Relaxed crystal structures

La2YTi2N6 (I4/mmm), relaxed in r2SCAN:
{"group": "I4/mmm", "cell": {"a": 3.909, "c": 19.988}, "sites": [["Y", "2a", 0, 0, 0], ["La", "4e", 0, 0, 0.1811], ["Ti", "4e", 0, 0, 0.4014], ["N", "8g", 0, 0.5, 0.0782], ["N", "4e", 0, 0, 0.3057]]}

La3Ti2N5 (I4/mmm), relaxed in r2SCAN:
{"group": "I4/mmm", "cell": {"a": 3.834, "c": 20.726}, "sites": [["La", "2a", 0, 0, 0], ["La", "4e", 0, 0, 0.3824], ["Ti", "4e", 0, 0, 0.218], ["N", "2b", 0, 0, 0.5], ["N", "4e", 0, 0, 0.1268], ["N", "4d", 0, 0.5, 0.25]]}

Ca2LaTi2N5 (I4/mmm), relaxed in r2SCAN:
{"group": "I4/mmm", "cell": {"a": 3.774, "c": 20.374}, "sites": [["La", "2a", 0, 0, 0], ["Ca", "4e", 0, 0, 0.3808], ["Ti", "4e", 0, 0, 0.216], ["N", "2b", 0, 0, 0.5], ["N", "4e", 0, 0, 0.1257], ["N", "4d", 0, 0.5, 0.25]]}

La5Ti4N10 (I4/mmm), relaxed in r2SCAN:
{"group": "I4/mmm", "cell": {"a": 3.953, "c": 35.406}, "sites": [["La", "2a", 0, 0, 0], ["La", "4e", 0, 0, 0.0993], ["La", "4e", 0, 0, 0.3238], ["Ti", "4e", 0, 0, 0.4424], ["Ti", "4e", 0, 0, 0.2326], ["N", "8g", 0, 0.5, 0.0492], ["N", "4e", 0, 0, 0.3866], ["N", "4e", 0, 0, 0.18], ["N", "4d", 0, 0.5, 0.25]]}

La3Ti4N8 (I4/mmm), relaxed in r2SCAN:
{"group": "I4/mmm", "cell": {"a": 3.966, "c": 25.76}, "sites": [["La", "2a", 0, 0, 0], ["La", "4e", 0, 0, 0.136], ["Ti", "4e", 0, 0, 0.422], ["Ti", "4e", 0, 0, 0.273], ["N", "8g", 0, 0.5, 0.0685], ["N", "4e", 0, 0, 0.3449], ["N", "4d", 0, 0.5, 0.25]]}

La2ZrTi4N8 (I4/mmm), relaxed in r2SCAN:
{"group": "I4/mmm", "cell": {"a": 3.909, "c": 24.777}, "sites": [["Zr", "2a", 0, 0, 0], ["La", "4e", 0, 0, 0.1331], ["Ti", "4e", 0, 0, 0.432], ["Ti", "4e", 0, 0, 0.2744], ["N", "8g", 0, 0.5, 0.0586], ["N", "4e", 0, 0, 0.3498], ["N", "4d", 0, 0.5, 0.25]]}

La4YTi4N10 (I4/mmm), relaxed in r2SCAN:
{"group": "I4/mmm", "cell": {"a": 3.926, "c": 34.892}, "sites": [["Y", "2a", 0, 0, 0], ["La", "4e", 0, 0, 0.0973], ["La", "4e", 0, 0, 0.3253], ["Ti", "4e", 0, 0, 0.4462], ["Ti", "4e", 0, 0, 0.2323], ["N", "8g", 0, 0.5, 0.0449], ["N", "4e", 0, 0, 0.3896], ["N", "4e", 0, 0, 0.1787], ["N", "4d", 0, 0.5, 0.25]]}

La4YTi4N10 (I4/mmm), relaxed in HSE06:
{"group": "I4/mmm", "cell": {"a": 3.907, "c": 34.853}, "sites": [["Y", "2a", 0, 0, 0], ["La", "4e", 0, 0, 0.0971], ["La", "4e", 0, 0, 0.3257], ["Ti", "4e", 0, 0, 0.4463], ["Ti", "4e", 0, 0, 0.2322], ["N", "8g", 0, 0.5, 0.0449], ["N", "4e", 0, 0, 0.39], ["N", "4e", 0, 0, 0.179], ["N", "4d", 0, 0.5, 0.25]]}

LaY2Ti4N8 (I4/mmm), relaxed in r2SCAN:
{"group": "I4/mmm", "cell": {"a": 3.909, "c": 25.94}, "sites": [["La", "2a", 0, 0, 0], ["Y", "4e", 0, 0, 0.1289], ["Ti", "4e", 0, 0, 0.4201], ["Ti", "4e", 0, 0, 0.2735], ["N", "8g", 0, 0.5, 0.0696], ["N", "4e", 0, 0, 0.3454], ["N", "4d", 0, 0.5, 0.25]]}

La3Hf2N5 (I4/mmm), relaxed in r2SCAN:
{"group": "I4/mmm", "cell": {"a": 3.919, "c": 21.997}, "sites": [["La", "2a", 0, 0, 0], ["La", "4e", 0, 0, 0.3927], ["Hf", "4e", 0, 0, 0.2127], ["N", "2b", 0, 0, 0.5], ["N", "4e", 0, 0, 0.1198], ["N", "4d", 0, 0.5, 0.25]]}

LaTi2N3 (I4/mmm), relaxed in r2SCAN:
{"group": "I4/mmm", "cell": {"a": 3.854, "c": 10.528}, "sites": [["La", "2a", 0, 0, 0], ["Ti", "4e", 0, 0, 0.3113], ["N", "2b", 0, 0, 0.5], ["N", "4d", 0, 0.5, 0.25]]}

La4YTi4N10 (C2/m), relaxed in r2SCAN:
{"group": "C2/m", "cell": {"a": 5.777, "b": 17.789, "c": 5.714, "beta": 106.86}, "sites": [["Y", "2d", 0, 0.5, 0.5], ["La", "4h", 0, 0.088, 0.5], ["La", "4h", 0, 0.2948, 0.5], ["Ti", "4g", 0, 0.1612, 0], ["Ti", "4g", 0, 0.4163, 0], ["N", "4i", 0.678, 0, 0.203], ["N", "8j", 0.7952, 0.1832, 0.2289], ["N", "8j", 0.7675, 0.3968, 0.2243]]}

La4YTi4N10 (I4mm), relaxed in r2SCAN:
{"group": "I4mm", "cell": {"a": 3.932, "c": 35.195}, "sites": [["La", "2a", 0, 0, 0], ["La", "2a", 0, 0, 0.1003], ["La", "2a", 0, 0, 0.8997], ["La", "2a", 0, 0, 0.3222], ["Y", "2a", 0, 0, 0.6741], ["Ti", "2a", 0, 0, 0.5581], ["Ti", "2a", 0, 0, 0.4417], ["Ti", "2a", 0, 0, 0.2297], ["Ti", "2a", 0, 0, 0.7648], ["N", "4b", 0, 0.5, 0.0494], ["N", "4b", 0, 0.5, 0.9503], ["N", "4b", 0, 0.5, 0.247], ["N", "2a", 0, 0, 0.6146], ["N", "2a", 0, 0, 0.3855], ["N", "2a", 0, 0, 0.1769], ["N", "2a", 0, 0, 0.8177]]}

La4YTi4N10 (Cm), relaxed in r2SCAN:
{"group": "Cm", "cell": {"a": 35.377, "b": 3.951, "c": 3.927, "beta": 95.69}, "sites": [["La", "2a", 0, 0, 0], ["La", "2a", 0.1002, 0, 0.0917], ["La", "2a", 0.8998, 0, 0.9103], ["La", "2a", 0.3226, 0, 0.3409], ["Y", "2a", 0.6742, 0, 0.6183], ["Ti", "2a", 0.5582, 0, 0.553], ["Ti", "2a", 0.4419, 0, 0.448], ["Ti", "2a", 0.2302, 0, 0.2506], ["Ti", "2a", 0.7649, 0, 0.7893], ["N", "2a", 0.5493, 0, 0.0439], ["N", "2a", 0.0497, 0, 0.5433], ["N", "2a", 0.4508, 0, 0.9559], ["N", "2a", 0.9502, 0, 0.4553], ["N", "2a", 0.746, 0, 0.2725], ["N", "2a", 0.2481, 0, 0.7711], ["N", "2a", 0.6145, 0, 0.6019], ["N", "2a", 0.3858, 0, 0.3979], ["N", "2a", 0.1772, 0, 0.2344], ["N", "2a", 0.8177, 0, 0.8368]]}
